Relaxed surfaces of PdSn2 (Fm-3m)

Miller indices refer to the conventional cell with roughly a = 6.5 Å. A slab's termination, or an adsorbate's site, needn't be the most stable one. Unless it was free, the lattice is the bulk crystal's, which may come from another functional.

A (111) slab (4 Pd and 8 Sn atoms), relaxed in r2SCAN:
12
Lattice="4.5824 0 0 -2.2912 3.9685 0 0 0 27.3754" pbc="T T F"
Sn 2.291 1.323 7.201
Pd 0 0 8.192
Sn 0 2.646 8.953
Sn 0 0 10.918
Pd 0 2.646 11.782
Sn 2.291 1.323 12.776
Sn 0 2.646 14.599
Pd 2.291 1.323 15.594
Sn 0 0 16.458
Sn 2.291 1.323 18.423
Pd 0 0 19.184
Sn 0 2.646 20.174

A (110) slab (7 Pd and 14 Sn atoms), relaxed in r2SCAN:
21
Lattice="4.5824 0 0 0 6.4805 0 0 0 28.0273" pbc="T T F"
Sn 2.291 1.654 7.105
Sn 2.291 4.826 7.105
Pd 0 0 7.347
Sn 0 1.666 9.42
Sn 0 4.815 9.42
Pd 2.291 3.24 9.503
Pd 0 0 11.663
Sn 2.291 1.61 11.735
Sn 2.291 4.871 11.735
Sn 0 1.625 14.014
Pd 2.291 3.24 14.014
Sn 0 4.856 14.014
Sn 2.291 1.61 16.292
Sn 2.291 4.871 16.292
Pd 0 0 16.364
Pd 2.291 3.24 18.524
Sn 0 1.666 18.607
Sn 0 4.815 18.607
Pd 0 0 20.68
Sn 2.291 1.654 20.922
Sn 2.291 4.826 20.922

A (331) slab (10 Pd and 20 Sn atoms), relaxed in r2SCAN:
30
Lattice="4.5824 0 0 2.2912 9.9872 0 0 0 28.404" pbc="T T F"
Sn 2.293 1.535 7.26
Pd 0.003 0.008 7.775
Sn 4.587 8.414 7.891
Sn 4.58 5.349 8.515
Pd 2.29 3.723 9.019
Sn 4.583 2.185 9.348
Sn 2.293 8.891 10.164
Pd 4.585 7.377 10.589
Sn 2.294 5.784 10.786
Sn 2.291 2.629 11.575
Pd 4.58 1.052 11.926
Sn 4.581 9.479 12.396
Sn 4.584 6.293 13.115
Pd 2.294 4.728 13.392
Sn 4.585 3.142 13.831
Sn 4.58 0.012 14.573
Pd 4.58 8.413 15.012
Sn 2.29 6.848 15.289
Sn 2.293 3.662 16.008
Pd 4.585 2.102 16.478
Sn 2.292 0.525 16.829
Sn 4.58 7.357 17.618
Pd 2.288 5.764 17.815
Sn 4.581 4.25 18.24
Sn 4.582 0.969 19.056
Pd 4.583 9.418 19.385
Sn 2.294 7.793 19.889
Sn 2.287 4.727 20.513
Pd 4.579 3.146 20.629
Sn 2.289 1.619 21.144

A (100) slab (10 Pd and 20 Sn atoms), relaxed in r2SCAN:
30
Lattice="6.4805 0 0 0 6.4805 0 0 0 30.4814" pbc="T T F"
Pd 0 0 7.923
Sn 1.739 1.729 8.818
Sn 4.741 1.729 8.818
Sn 1.739 4.751 8.818
Sn 4.741 4.751 8.818
Pd 0 3.24 10.54
Pd 3.24 0 10.57
Sn 1.606 1.612 12.049
Sn 4.874 1.612 12.049
Sn 1.606 4.869 12.049
Sn 4.874 4.869 12.049
Pd 3.24 3.24 13.615
Pd 0 0 13.677
Sn 1.632 1.62 15.241
Sn 4.849 1.62 15.241
Sn 1.632 4.86 15.241
Sn 4.849 4.86 15.241
Pd 0 3.24 16.805
Pd 3.24 0 16.866
Sn 1.606 1.628 18.432
Sn 4.874 1.628 18.432
Sn 1.606 4.852 18.432
Sn 4.874 4.852 18.432
Pd 0 0 19.942
Pd 3.24 3.24 19.911
Sn 1.739 1.511 21.663
Sn 4.741 1.511 21.663
Sn 1.739 4.969 21.663
Sn 4.741 4.969 21.663
Pd 0 3.24 22.559
